Relaxed crystal structures

La3Zn2Sn2 (Immm), relaxed in r2SCAN+rVV10:
{"group": "Immm", "cell": {"a": 4.444, "b": 4.556, "c": 19.496}, "sites": [["La", "2a", 0, 0, 0], ["La", "4j", 0.5, 0, 0.1854], ["Zn", "4i", 0, 0, 0.4388], ["Sn", "4j", 0.5, 0, 0.3608]]}

La3Zn2Sn2 (Immm), relaxed in PBEsol:
{"group": "Immm", "cell": {"a": 4.429, "b": 4.498, "c": 19.259}, "sites": [["La", "2a", 0, 0, 0], ["La", "4j", 0.5, 0, 0.1844], ["Zn", "4i", 0, 0, 0.4382], ["Sn", "4j", 0.5, 0, 0.3599]]}

LaRhZn (Pnma), relaxed in r2SCAN+rVV10:
{"group": "Pnma", "cell": {"a": 7.405, "b": 4.012, "c": 16.373}, "sites": [["La", "4c", 0.0474, 0.25, 0.2178], ["La", "4c", 0.1727, 0.25, 0.4408], ["Rh", "4c", 0.2383, 0.25, 0.0668], ["Rh", "4c", 0.249, 0.25, 0.8162], ["Zn", "4c", 0.1281, 0.25, 0.6483], ["Zn", "4c", 0.4984, 0.25, 0.5587]]}

LaRhZn (Pnma), relaxed in r2SCAN+rVV10:
{"group": "Pnma", "cell": {"a": 7.109, "b": 4.112, "c": 8.289}, "sites": [["La", "4c", 0.0396, 0.25, 0.6869], ["Zn", "4c", 0.1309, 0.25, 0.0595], ["Rh", "4c", 0.2582, 0.25, 0.3782]]}

La2Ni2Zn (Immm), relaxed in PBEsol:
{"group": "Immm", "cell": {"a": 4.328, "b": 5.398, "c": 8.367}, "sites": [["La", "4i", 0, 0, 0.3028], ["Ni", "4g", 0, 0.2528, 0], ["Zn", "2b", 0, 0.5, 0.5]]}

La3Zn4Si4 (Immm), relaxed in r2SCAN+rVV10:
{"group": "Immm", "cell": {"a": 4.214, "b": 4.314, "c": 24.574}, "sites": [["La", "2a", 0, 0, 0], ["La", "4j", 0.5, 0, 0.147], ["Zn", "4i", 0, 0, 0.2495], ["Zn", "4j", 0.5, 0, 0.4046], ["Si", "4i", 0, 0, 0.4517], ["Si", "4j", 0.5, 0, 0.3067]]}

La2Zn5Sn (Amm2), relaxed in r2SCAN+rVV10:
{"group": "Amm2", "cell": {"a": 6.695, "b": 4.675, "c": 10.732}, "sites": [["La", "2a", 0, 0, 0.086], ["La", "2b", 0.5, 0, 0.8783], ["Sn", "2a", 0, 0, 0.7895], ["Zn", "2b", 0.5, 0, 0.1836], ["Zn", "4c", 0.2017, 0, 0.3706], ["Zn", "4c", 0.3188, 0, 0.5949]]}
